Relaxed crystal structures

BeGa2SiN4 (P3m1), relaxed in r2SCAN:
{"group": "P3m1", "cell": {"a": 3.067, "c": 9.929}, "sites": [["Be", "1a", 0, 0, 0], ["Ga", "1b", "1/3", "2/3", 0.2292], ["Ga", "1c", "2/3", "1/3", 0.4964], ["Si", "1b", "1/3", "2/3", 0.7763], ["N", "1a", 0, 0, 0.1717], ["N", "1b", "1/3", "2/3", 0.438], ["N", "1b", "1/3", "2/3", 0.9412], ["N", "1c", "2/3", "1/3", 0.7064]]}

BeGa2SiN4 (Pmn21), relaxed in r2SCAN:
{"group": "Pmn2_1", "cell": {"a": 6.055, "b": 5.249, "c": 4.932}, "sites": [["Ga", "4b", 0.2494, 0.3265, 0], ["Si", "2a", 0, 0.8375, 0.0007], ["Be", "2a", 0, 0.1572, 0.5024], ["N", "4b", 0.2556, 0.3164, 0.3952], ["N", "2a", 0, 0.8507, 0.3553], ["N", "2a", 0, 0.1417, 0.8611]]}

BeGa2SiN4 (C2221), relaxed in r2SCAN:
{"group": "C222_1", "cell": {"a": 7.385, "b": 7.271, "c": 6.045}, "sites": [["Si", "4a", 0.1775, 0, 0], ["Be", "4b", 0, 0.6833, 0.25], ["Ga", "4a", 0.8218, 0, 0], ["Ga", "4b", 0, 0.3271, 0.25], ["N", "8c", 0.3139, 0.9835, 0.7679], ["N", "8c", 0.5205, 0.3161, 0.0145]]}

BeGa2SiN4 (Pc), relaxed in r2SCAN:
{"group": "Pn", "cell": {"a": 6.066, "b": 26.395, "c": 4.93, "beta": 90}, "sites": [["Si", "2a", 0.4988, 0.0312, 0.4867], ["Be", "2a", 0.0012, 0.0304, 0.4811], ["Si", "2a", 0.2514, 0.0611, -0.0134], ["Be", "2a", 0.7488, 0.0619, -0.0194], ["Si", "2a", 0.751, 0.1238, 0.4876], ["Be", "2a", 0.2487, 0.1231, 0.4812], ["Si", "2a", -0.0012, 0.153, -0.013], ["Be", "2a", 0.5005, 0.1539, -0.0155], ["Si", "2a", 0.5, 0.2165, 0.5], ["Be", "2a", 0.0009, 0.2159, 0.4994], ["Ga", "2a", 0.2502, 0.2497, -0.001], ["Ga", "2a", 0.7505, 0.2496, -0.0002], ["Ga", "2a", 0.2504, 0.3185, 0.503], ["Ga", "2a", 0.7496, 0.3188, 0.5034], ["Ga", "2a", 0.0002, 0.3573, 0.0032], ["Ga", "2a", 0.5001, 0.3572, 0.0038], ["Ga", "2a", 0.0002, 0.4269, 0.5036], ["Ga", "2a", 0.4999, 0.4271, 0.5038], ["Ga", "2a", 0.2503, 0.465, 0.0037], ["Ga", "2a", 0.7499, 0.465, 0.0037], ["N", "2a", 0.4926, 0.0325, 0.8529], ["N", "2a", 0.0076, 0.031, 0.8696], ["N", "2a", 0.2574, 0.06, 0.353], ["N", "2a", 0.7424, 0.0616, 0.3695], ["N", "2a", 0.7578, 0.124, 0.8538], ["N", "2a", 0.2432, 0.1234, 0.87], ["N", "2a", -0.0072, 0.1528, 0.3529], ["N", "2a", 0.5067, 0.1547, 0.3703], ["N", "2a", 0.4999, 0.2148, 0.8547], ["N", "2a", 0.001, 0.2141, 0.859], ["N", "2a", 0.2552, 0.247, 0.3928], ["N", "2a", 0.7441, 0.2479, 0.3939], ["N", "2a", 0.2497, 0.3193, 0.8894], ["N", "2a", 0.7507, 0.3194, 0.8898], ["N", "2a", 0.0004, 0.3568, 0.3893], ["N", "2a", 0.4996, 0.3574, 0.3897], ["N", "2a", 0.0002, 0.4269, 0.8893], ["N", "2a", 0.5, 0.4268, 0.8895], ["N", "2a", 0.2498, 0.4654, 0.3894], ["N", "2a", 0.7504, 0.4653, 0.3895]]}
